Relaxed structures from a DFT study of a free-standing (-111) film of 8 cation layers cut from monoclinic (P21/c) ZrO2; bare

They can include metastable forms, forms that only their symmetry keeps from distorting, and reference structures, such as a clean host or a free molecule. Many lattices were held, and may come from another functional. Learned potentials proposed many of the starting structures, and made any amorphous part.

A film (64 O and 32 Zr atoms), relaxed in r2SCAN+rVV10:
96
Lattice="6.7597 0 0 3.2553 6.5656 0 0 0 38.6" pbc="T T F"
O 8.545 4.422 6.99
O 5.559 3.551 7.424
O 0.284 0.193 7.527
O 3.388 2.376 7.878
Zr 3.555 4.505 7.873
Zr 5.401 1.595 8.144
O 7.281 6.565 8.166
Zr 2.07 0.887 8.422
Zr 7.173 4.496 8.416
O 7.365 2.335 8.936
O 5.167 5.459 9.133
O 2.37 4.593 9.486
O 5.144 1.908 10.114
O 2.357 1.166 10.501
O 6.918 4.292 10.722
Zr 7.126 2.098 11.051
O 0.167 0.041 11.169
Zr 5.394 5.668 11.28
Zr 8.872 5.043 11.475
O 4.082 4.127 11.626
Zr 3.858 2.096 11.748
O 7.361 6.461 12.052
O 1.887 3.002 12.259
O 5.811 2.21 12.626
O 5.17 6.138 13.305
O 9.112 5.309 13.685
O 3.63 1.879 13.892
Zr 7.124 6.228 14.208
O 6.919 4.186 14.321
Zr 2.122 3.296 14.478
Zr 5.61 2.627 14.638
O 7.576 1.733 14.782
Zr 3.867 6.255 14.886
O 4.106 4.044 15.22
O 5.382 0.61 15.415
O 5.827 6.346 15.801
O 1.91 3.741 16.473
O 5.861 2.913 16.851
O 3.632 6.042 17.051
Zr 3.877 3.833 17.377
O 3.664 1.788 17.478
Zr 5.63 0.892 17.634
Zr 2.359 0.227 17.796
O 7.581 5.897 17.954
Zr 7.367 3.854 18.064
O 0.854 1.644 18.382
O 5.384 4.774 18.585
O 2.574 3.944 18.968
O 5.418 1.341 19.632
O 2.608 0.511 20.015
O 7.138 3.641 20.218
Zr 7.385 1.429 20.537
O 3.667 5.953 20.646
Zr 5.634 5.058 20.803
Zr 2.363 4.394 20.966
O 4.329 3.497 21.122
Zr 4.115 1.453 21.223
O 7.616 5.808 21.549
O 2.131 2.372 21.749
O 6.082 1.544 22.127
O 5.421 5.503 22.798
O 2.61 4.674 23.184
O 3.886 1.24 23.38
Zr 7.381 5.594 23.713
O 7.176 3.551 23.819
Zr 2.382 2.657 23.961
Zr 5.871 1.988 24.122
O 1.074 1.097 24.277
Zr 4.125 5.62 24.392
O 4.363 3.405 24.708
O 8.896 6.539 24.915
O 6.078 5.712 25.294
O 2.183 3.07 25.974
O 6.107 2.28 26.341
O 3.888 5.386 26.547
Zr 4.135 3.185 26.852
O 3.912 1.155 26.976
Zr 5.882 0.238 27.125
Zr 5.856 6.179 27.32
O 7.828 5.24 27.429
Zr 7.628 3.183 27.549
O 1.077 0.99 27.878
O 5.637 4.115 28.1
O 2.85 3.375 28.486
O 5.626 0.686 29.114
O 6.084 6.388 29.467
O 7.389 2.946 29.664
Zr 0.823 0.784 30.184
Zr 5.926 4.394 30.179
O 3.97 5.282 30.437
Zr 2.594 3.686 30.456
Zr 4.441 0.775 30.727
O 4.607 2.905 30.72
O 7.711 5.088 31.074
O 2.437 1.73 31.176
O 6.211 0.859 31.61
